Relaxed surfaces of Pd2Ge (P-62m)

Miller indices refer to the conventional cell with roughly a = 6.7 Å, c = 3.5 Å. A slab's termination, or an adsorbate's site, needn't be the most stable one. Unless it was free, the lattice is the bulk crystal's, which may come from another functional.

A (0001) slab with GePd beyond the crystal's formula (Ge11Pd21), relaxed in r2SCAN:
32
Lattice="6.6708 0 0 -3.3354 5.7771 0 0 0 24.8221" pbc="T T F"
Pd 1.826 0 7.21
Pd -0.913 1.582 7.21
Pd 2.422 4.196 7.21
Ge 3.335 1.926 7.348
Ge 0 3.851 7.348
Ge 0 0 8.841
Pd 4.062 0 8.89
Pd 1.305 2.26 8.89
Pd -2.031 3.517 8.89
Pd 1.774 0 10.633
Pd -0.887 1.536 10.633
Pd 2.448 4.241 10.633
Ge 3.335 1.926 10.703
Ge 0 3.851 10.703
Ge 0 0 12.411
Pd 4.055 0 12.411
Pd 1.308 2.265 12.411
Pd -2.028 3.512 12.411
Ge 3.335 1.926 14.119
Ge 0 3.851 14.119
Pd 1.774 0 14.189
Pd -0.887 1.536 14.189
Pd 2.448 4.241 14.189
Pd 4.062 0 15.932
Pd 1.305 2.26 15.932
Pd -2.031 3.517 15.932
Ge 0 0 15.982
Ge 3.335 1.926 17.474
Ge 0 3.851 17.474
Pd 1.826 0 17.612
Pd -0.913 1.582 17.612
Pd 2.422 4.196 17.612

A (0001) slab with Ge2Pd beyond the crystal's formula (Ge11Pd19), relaxed in r2SCAN:
30
Lattice="6.6708 0 0 -3.3354 5.7771 0 0 0 24.8221" pbc="T T F"
Pd 2.421 4.15 7.315
Pd -1.469 5.756 7.315
Ge 3.322 1.932 7.462
Ge 0.001 3.866 7.462
Ge -0.063 0.109 8.776
Pd 4.134 0.109 8.886
Pd 1.174 2.252 8.886
Pd -1.986 3.439 8.88
Pd 2.455 4.245 10.575
Pd -1.569 5.773 10.575
Pd -0.881 1.527 10.713
Ge 3.34 1.924 10.72
Ge -0.001 3.847 10.72
Pd 1.337 2.262 12.411
Pd -2.041 3.536 12.411
Ge -3.306 5.727 12.411
Pd 0.708 5.75 12.411
Pd -0.881 1.527 14.109
Ge 3.34 1.924 14.102
Ge -0.001 3.847 14.102
Pd 2.455 4.245 14.248
Pd -1.569 5.773 14.248
Pd 4.134 0.109 15.936
Pd 1.174 2.252 15.936
Pd -1.986 3.439 15.943
Ge -0.063 0.109 16.046
Ge 3.322 1.932 17.36
Ge 0.001 3.866 17.36
Pd 2.421 4.15 17.507
Pd -1.469 5.756 17.507

A (0001) slab with Ge2 beyond the crystal's formula (Ge24Pd44), relaxed in r2SCAN:
68
Lattice="6.6708 0 0 0 11.5542 0 0 0 28.3362" pbc="T T F"
Ge 6.562 0 7.173
Pd 4.131 0 7.449
Pd 1.698 0 8.784
Pd 5.818 1.612 8.929
Ge 3.345 1.897 8.886
Ge 3.345 9.657 8.886
Pd 5.818 9.942 8.929
Pd 2.439 4.205 8.96
Pd 5.169 5.777 9.004
Pd 2.439 7.349 8.96
Ge 0.014 3.857 9.167
Ge 0.014 7.698 9.167
Ge 0.016 0 10.628
Pd 4.021 0 10.63
Pd 1.384 2.215 10.619
Ge 3.334 5.777 10.617
Pd 1.384 9.339 10.619
Pd 4.604 3.491 10.67
Pd 0.736 5.777 10.682
Pd 4.604 8.063 10.67
Pd 1.776 0 12.42
Pd 5.792 1.538 12.376
Ge 3.338 1.918 12.427
Pd 2.427 4.231 12.408
Pd 5.092 5.777 12.411
Pd 2.427 7.323 12.408
Ge 3.338 9.636 12.427
Pd 5.792 10.016 12.376
Ge 6.652 3.848 12.46
Ge 6.652 7.707 12.46
Pd 4.067 0 14.168
Ge 6.659 0 14.168
Pd 1.307 2.257 14.168
Pd 4.622 3.484 14.168
Pd 0.696 5.777 14.168
Ge 3.312 5.777 14.168
Pd 4.622 8.07 14.168
Pd 1.307 9.297 14.168
Pd 1.776 0 15.916
Ge 3.338 1.918 15.909
Ge 6.652 3.848 15.876
Pd 2.427 4.231 15.928
Pd 5.092 5.777 15.925
Pd 2.427 7.323 15.928
Ge 6.652 7.707 15.876
Ge 3.338 9.636 15.909
Pd 5.792 1.538 15.96
Pd 5.792 10.016 15.96
Ge 0.016 0 17.708
Pd 4.021 0 17.706
Pd 1.384 2.215 17.717
Pd 4.604 3.491 17.666
Pd 0.736 5.777 17.654
Ge 3.334 5.777 17.719
Pd 4.604 8.063 17.666
Pd 1.384 9.339 17.717
Ge 0.014 3.857 19.169
Ge 0.014 7.698 19.169
Pd 5.169 5.777 19.332
Pd 5.818 1.612 19.407
Pd 2.439 4.205 19.376
Pd 2.439 7.349 19.376
Pd 5.818 9.942 19.407
Ge 3.345 1.897 19.45
Ge 3.345 9.657 19.45
Pd 1.698 0 19.553
Pd 4.131 0 20.887
Ge 6.562 0 21.163

A (0001) slab with Ge4 beyond the crystal's formula (Ge22Pd36), relaxed in r2SCAN:
58
Lattice="6.6708 0 0 0 11.5542 0 0 0 24.8221" pbc="T T F"
Pd 4.846 0 7.21
Pd 0.907 1.637 7.328
Pd 0.907 9.917 7.328
Ge 3.335 1.898 7.416
Ge 3.335 9.656 7.416
Ge 0.007 3.871 7.643
Ge 0.007 7.683 7.643
Ge 3.368 5.777 8.692
Pd 2.199 3.598 8.799
Pd 5.839 5.777 8.848
Pd 2.199 7.957 8.799
Pd 2.605 0 8.948
Ge 6.629 0 8.866
Pd 5.266 2.253 8.905
Pd 5.266 9.301 8.905
Pd 1.563 5.777 10.533
Pd 0.887 1.582 10.601
Pd 4.221 4.277 10.641
Pd 4.221 7.277 10.641
Pd 0.887 9.973 10.601
Pd 4.892 0 10.701
Ge 3.341 1.956 10.738
Ge 6.663 3.88 10.701
Ge 6.663 7.674 10.701
Ge 3.341 9.598 10.738
Ge 0.036 0 12.411
Pd 2.575 0 12.411
Pd 5.392 2.289 12.411
Pd 2.008 3.556 12.411
Ge 3.289 5.777 12.411
Pd 5.966 5.777 12.411
Pd 2.008 7.998 12.411
Pd 5.392 9.265 12.411
Pd 4.892 0 14.121
Ge 3.341 1.956 14.084
Ge 6.663 3.88 14.121
Ge 6.663 7.674 14.121
Ge 3.341 9.598 14.084
Pd 0.887 1.582 14.221
Pd 4.221 4.277 14.181
Pd 4.221 7.277 14.181
Pd 0.887 9.973 14.221
Pd 1.563 5.777 14.289
Pd 2.605 0 15.874
Pd 5.266 2.253 15.917
Pd 5.266 9.301 15.917
Ge 6.629 0 15.956
Pd 2.199 3.598 16.023
Pd 5.839 5.777 15.974
Pd 2.199 7.957 16.023
Ge 3.368 5.777 16.13
Ge 0.007 3.871 17.179
Ge 0.007 7.683 17.179
Ge 3.335 1.898 17.406
Ge 3.335 9.656 17.406
Pd 0.907 1.637 17.495
Pd 0.907 9.917 17.495
Pd 4.846 0 17.613

A (0001) slab with Ge3 beyond the crystal's formula (Ge24Pd42), relaxed in r2SCAN:
66
Lattice="6.6708 0 0 0 11.5542 0 0 0 28.3362" pbc="T T F"
Ge 0.004 0 7.211
Pd 1.77 0 8.874
Pd 5.779 1.529 8.89
Pd 5.779 10.025 8.89
Ge 3.351 1.88 9.002
Pd 2.428 4.177 8.985
Pd 5.171 5.777 8.973
Pd 2.428 7.377 8.985
Ge 3.351 9.674 9.002
Ge 6.657 3.819 9.094
Ge 6.657 7.735 9.094
Pd 1.316 2.232 10.635
Pd 0.719 5.777 10.637
Ge 3.346 5.777 10.592
Pd 1.316 9.322 10.635
Pd 4.058 0 10.672
Ge 6.662 0 10.658
Pd 4.639 3.49 10.665
Pd 4.639 8.064 10.665
Pd 1.788 0 12.408
Pd 5.792 1.549 12.414
Ge 3.34 1.929 12.435
Pd 2.433 4.243 12.378
Pd 5.097 5.777 12.401
Pd 2.433 7.311 12.378
Ge 3.34 9.625 12.435
Pd 5.792 10.005 12.414
Ge 6.661 3.857 12.454
Ge 6.661 7.698 12.454
Ge 0.014 0 14.168
Pd 4.063 0 14.168
Pd 1.326 2.273 14.168
Pd 4.618 3.51 14.168
Pd 0.707 5.777 14.168
Ge 3.309 5.777 14.168
Pd 4.618 8.044 14.168
Pd 1.326 9.281 14.168
Pd 1.788 0 15.928
Pd 5.792 1.549 15.922
Ge 3.34 1.929 15.902
Ge 6.661 3.857 15.883
Pd 5.097 5.777 15.935
Ge 6.661 7.698 15.883
Ge 3.34 9.625 15.902
Pd 5.792 10.005 15.922
Pd 2.433 4.243 15.958
Pd 2.433 7.311 15.958
Pd 4.058 0 17.664
Ge 6.662 0 17.678
Pd 1.316 2.232 17.701
Pd 4.639 3.49 17.671
Pd 0.719 5.777 17.699
Ge 3.346 5.777 17.744
Pd 4.639 8.064 17.671
Pd 1.316 9.322 17.701
Ge 6.657 3.819 19.242
Ge 6.657 7.735 19.242
Ge 3.351 1.88 19.334
Ge 3.351 9.674 19.334
Pd 5.779 1.529 19.446
Pd 2.428 4.177 19.351
Pd 5.171 5.777 19.363
Pd 2.428 7.377 19.351
Pd 5.779 10.025 19.446
Pd 1.77 0 19.462
Ge 0.004 0 21.125

A (0001) slab with Ge4 beyond the crystal's formula (Ge24Pd40), relaxed in r2SCAN:
64
Lattice="6.6708 0 0 0 11.5542 0 0 0 28.3362" pbc="T T F"
Ge 6.635 11.527 7.19
Pd 1.716 0.03 8.847
Pd 5.806 1.499 8.915
Ge 3.376 1.826 9.005
Ge 3.35 9.817 8.966
Pd 5.793 10.063 8.96
Pd 2.449 4.093 9.077
Pd 5.23 5.762 9.096
Ge 0.012 3.797 9.174
Ge 6.584 7.788 9.343
Ge 3.264 5.907 10.479
Pd 4.358 8.15 10.527
Pd 0.8 5.846 10.608
Pd 1.44 9.311 10.598
Ge 0.019 0.001 10.715
Pd 4.059 0.04 10.728
Pd 1.338 2.182 10.691
Pd 4.658 3.456 10.685
Pd 2.456 4.271 12.327
Pd 5.078 5.803 12.284
Ge 6.667 3.866 12.423
Pd 2.436 7.278 12.432
Pd 5.792 9.933 12.354
Pd 5.801 1.551 12.472
Ge 3.346 1.944 12.471
Ge 0.011 7.658 12.484
Ge 3.333 9.594 12.47
Pd 1.802 11.542 12.467
Pd 1.339 2.313 14.168
Pd 4.639 3.555 14.168
Pd 0.688 5.711 14.168
Ge 3.359 5.733 14.168
Pd 4.638 8.009 14.168
Pd 1.299 9.261 14.168
Pd 4.095 11.5 14.168
Ge 6.662 11.489 14.168
Pd 5.801 1.551 15.864
Ge 3.346 1.944 15.865
Ge 6.667 3.866 15.914
Pd 2.436 7.278 15.904
Ge 0.011 7.658 15.852
Ge 3.333 9.594 15.866
Pd 1.802 11.542 15.869
Pd 2.456 4.271 16.009
Pd 5.792 9.933 15.982
Pd 5.078 5.803 16.052
Ge 0.019 0.001 17.621
Pd 4.059 0.04 17.608
Pd 1.338 2.182 17.645
Pd 4.658 3.456 17.651
Pd 0.8 5.846 17.729
Pd 1.44 9.311 17.738
Pd 4.358 8.15 17.809
Ge 3.264 5.907 17.858
Ge 6.584 7.788 18.993
Ge 0.012 3.797 19.162
Pd 5.23 5.762 19.24
Ge 3.376 1.826 19.331
Pd 2.449 4.093 19.259
Pd 5.806 1.499 19.422
Ge 3.35 9.817 19.371
Pd 5.793 10.063 19.377
Pd 1.716 0.03 19.489
Ge 6.635 11.527 21.147

A (0001) slab with Ge5 beyond the crystal's formula (Ge22Pd34), relaxed in r2SCAN:
56
Lattice="6.6708 0 0 0 11.5542 0 0 0 24.8221" pbc="T T F"
Pd 0.955 1.642 7.397
Pd 0.955 9.912 7.397
Ge 3.343 1.903 7.493
Ge 3.343 9.651 7.493
Ge 6.648 3.859 7.647
Ge 6.648 7.696 7.647
Ge 6.471 0 8.745
Ge 3.375 5.777 8.717
Pd 2.158 3.638 8.839
Pd 2.158 7.916 8.839
Pd 2.668 0 8.922
Pd 5.263 2.2 8.887
Pd 5.859 5.777 8.878
Pd 5.263 9.354 8.887
Pd 0.871 1.541 10.556
Pd 4.233 4.255 10.637
Pd 1.575 5.777 10.598
Pd 4.233 7.299 10.637
Pd 0.871 10.013 10.556
Pd 4.892 0 10.712
Ge 3.329 1.94 10.732
Ge 0.011 3.863 10.719
Ge 0.011 7.692 10.719
Ge 3.329 9.614 10.732
Ge 0.051 0 12.411
Pd 2.567 0 12.411
Pd 5.4 2.277 12.411
Pd 2.022 3.521 12.411
Ge 3.327 5.777 12.411
Pd 5.956 5.777 12.411
Pd 2.022 8.033 12.411
Pd 5.4 9.277 12.411
Pd 4.892 0 14.11
Ge 3.329 1.94 14.09
Ge 0.011 3.863 14.103
Ge 0.011 7.692 14.103
Ge 3.329 9.614 14.09
Pd 4.233 4.255 14.185
Pd 1.575 5.777 14.224
Pd 4.233 7.299 14.185
Pd 0.871 1.541 14.266
Pd 0.871 10.013 14.266
Pd 2.668 0 15.9
Pd 5.263 2.2 15.936
Pd 5.859 5.777 15.944
Pd 5.263 9.354 15.936
Pd 2.158 3.638 15.983
Pd 2.158 7.916 15.983
Ge 6.471 0 16.077
Ge 3.375 5.777 16.105
Ge 6.648 3.859 17.175
Ge 6.648 7.696 17.175
Ge 3.343 1.903 17.329
Ge 3.343 9.651 17.329
Pd 0.955 1.642 17.425
Pd 0.955 9.912 17.425
